Relaxed structures: Fm-3m Yb(100) on P-6m2 WC(10-11)

4 cells of Yb(100) on 5 of WC(10-11), with [01-1] along [10-1-2]; the film is strained by +0.2% and −4.0% in the plane and +2.6% along its normal. The learned potential PET-MAD placed the film on the substrate, for up to three pairs of terminations. DFT then relaxed up to 6 Å on each side of the interface, with the rest of the substrate held and the rest of the film rigid, and the same atoms of each slab alone.

The interface (C35W35Yb20), relaxed in r2SCAN+rVV10:
90
Lattice="0 7.5774 0 -7.2623 3.7887 0 0 0 40.32" pbc="T T F"
C -2.908 2.945 7.38
C -0.003 2.945 7.38
C -4.36 6.734 7.38
C -1.455 6.734 7.38
C -5.812 10.522 7.38
W -1.45 1.397 7.666
W -5.808 5.185 7.666
W -2.903 5.185 7.666
W -7.26 8.974 7.666
W -4.355 8.974 7.666
C -0.001 0.858 9.222
C -4.358 4.646 9.222
C -1.453 4.646 9.222
C -5.81 8.435 9.222
C -2.905 8.435 9.222
W -2.906 3.023 9.515
W -0.001 3.023 9.515
W -4.358 6.812 9.515
W -1.453 6.812 9.515
W -5.81 10.601 9.515
C -4.359 2.513 11.118
C -1.454 2.513 11.118
C -5.811 6.301 11.118
C -2.906 6.301 11.118
C -0.001 6.301 11.118
W 0 0.901 11.422
W -4.357 4.69 11.422
W -1.452 4.69 11.422
W -5.81 8.479 11.422
W -2.905 8.479 11.422
C -5.81 4.182 13.001
C -2.905 4.182 13.001
C 0 4.182 13.001
C -4.357 7.971 13.001
C -1.452 7.97 13.001
W -4.357 2.566 13.314
W -1.452 2.566 13.314
W -5.81 6.355 13.314
W -2.905 6.355 13.314
W 0 6.355 13.314
C -2.904 2.06 14.883
C -1.452 5.849 14.883
C -7.26 5.854 14.896
C -4.357 5.853 14.896
C -5.809 9.635 14.878
W -5.809 4.241 15.188
W -2.904 4.238 15.189
W -7.26 8.022 15.192
W -4.358 8.022 15.192
W -1.451 8.026 15.189
C -4.356 3.733 16.743
C 0 7.522 16.744
C -1.449 3.729 16.773
C -5.808 7.525 16.8
C -2.906 7.517 16.773
W -2.891 2.108 17.074
W -7.25 5.918 17.119
W -4.367 5.918 17.119
W -1.462 5.897 17.074
W -5.809 9.676 17.058
C -1.421 1.633 18.689
C -2.933 5.423 18.689
C -0.033 5.385 18.651
C -4.32 9.175 18.651
W -4.421 3.739 18.839
C -5.807 5.47 18.796
W -7.196 11.318 18.843
W -1.558 3.803 18.895
W -2.797 7.589 18.896
W -5.808 7.655 18.955
Yb -0.272 1.944 20.934
Yb -4.082 5.729 20.931
Yb -0.421 5.58 21.112
Yb -3.936 9.369 21.111
Yb -5.809 3.749 23.591
Yb -2.201 3.741 23.615
Yb -5.809 7.528 23.626
Yb -2.155 7.529 23.611
Yb -0.363 1.841 26.169
Yb -3.995 5.63 26.169
Yb -0.363 5.63 26.169
Yb -3.995 9.419 26.169
Yb -5.813 3.733 29.07
Yb -2.182 3.733 29.07
Yb -5.813 7.522 29.07
Yb -2.182 7.521 29.07
Yb -0.366 1.835 31.928
Yb -3.997 5.623 31.928
Yb -0.366 5.623 31.928
Yb -3.997 9.412 31.928

The strained slab of Fm-3m Yb(100) alone (Yb20), relaxed in r2SCAN+rVV10:
20
Lattice="0 7.5774 0 -7.2623 3.7887 0 0 0 25.6" pbc="T T F"
Yb -0.363 1.886 7.654
Yb -3.994 5.675 7.654
Yb -0.363 5.675 7.654
Yb -3.994 9.463 7.654
Yb -5.81 3.781 10.208
Yb -2.179 3.78 10.208
Yb -5.81 7.569 10.208
Yb -2.179 7.569 10.208
Yb -0.362 1.887 12.819
Yb -3.994 5.675 12.819
Yb -0.362 5.675 12.819
Yb -3.994 9.464 12.819
Yb -5.812 3.778 15.72
Yb -2.181 3.778 15.72
Yb -5.812 7.567 15.72
Yb -2.181 7.567 15.72
Yb -0.364 1.88 18.578
Yb -3.996 5.669 18.578
Yb -0.364 5.669 18.578
Yb -3.996 9.457 18.578
